Relaxed crystal structures

Li3YBr6 (C2/c), relaxed in r2SCAN+rVV10:
{"group": "C2/c", "cell": {"a": 6.804, "b": 11.788, "c": 12.914, "beta": 100.01}, "sites": [["Li", "4e", 0, 0.584, 0.25], ["Li", "8f", 0.2435, 0.4189, 0.4997], ["Y", "4c", 0.25, 0.25, 0], ["Br", "8f", 0.1216, 0.4193, 0.1237], ["Br", "8f", 0.1287, 0.2553, 0.6231], ["Br", "8f", 0.13, 0.0785, 0.1233]]}

Tl3YBr6 (P21/c), relaxed in r2SCAN+rVV10:
{"group": "P2_1/n", "cell": {"a": 7.388, "b": 8.579, "c": 10.928, "beta": 95.52}, "sites": [["Y", "2a", 0, 0, 0], ["Tl", "2d", 0, 0, 0.5], ["Tl", "4e", 0.5497, 0.9009, 0.2434], ["Br", "4e", 0.1552, 0.0617, 0.2378], ["Br", "4e", 0.6836, 0.1578, 0.0486], ["Br", "4e", 0.1418, 0.2824, 0.9245]]}

Tl3Y2Br9 (P-3m1), relaxed in r2SCAN+rVV10:
{"group": "P-3m1", "cell": {"a": 7.603, "c": 9.544}, "sites": [["Tl", "1a", 0, 0, 0], ["Tl", "2d", "1/3", "2/3", 0.6096], ["Y", "2d", "1/3", "2/3", 0.1865], ["Br", "3e", 0.5, 0, 0], ["Br", "6i", 0.1615, 0.8385, 0.3382]]}

LuYBr6 (Amm2), relaxed in r2SCAN+rVV10:
{"group": "Amm2", "cell": {"a": 9.096, "b": 3.855, "c": 12.751}, "sites": [["Y", "2a", 0, 0, 0.244], ["Lu", "2b", 0.5, 0, 0.7537], ["Br", "2a", 0, 0, 0.5847], ["Br", "2b", 0.5, 0, 0.4086], ["Br", "4c", 0.3202, 0, 0.1464], ["Br", "4c", 0.1833, 0, 0.8529]]}

LuYBr6 (R-3), relaxed in r2SCAN+rVV10:
{"group": "R-3", "cell": {"a": 6.787, "c": 18.862}, "sites": [["Y", "3a", 0, 0, 0], ["Lu", "3b", 0, 0, 0.5], ["Br", "18f", 0.3396, 0.3379, 0.0842]]}

TlYBr4 (P2/c), relaxed in r2SCAN+rVV10:
{"group": "P2/c", "cell": {"a": 7.421, "b": 7.596, "c": 7.527, "beta": 101.05}, "sites": [["Tl", "2e", 0, 0.7786, 0.25], ["Y", "2f", 0.5, 0.3377, 0.25], ["Br", "4g", 0.2747, 0.4212, 0.5041], ["Br", "4g", 0.2578, 0.0838, 0.1124]]}
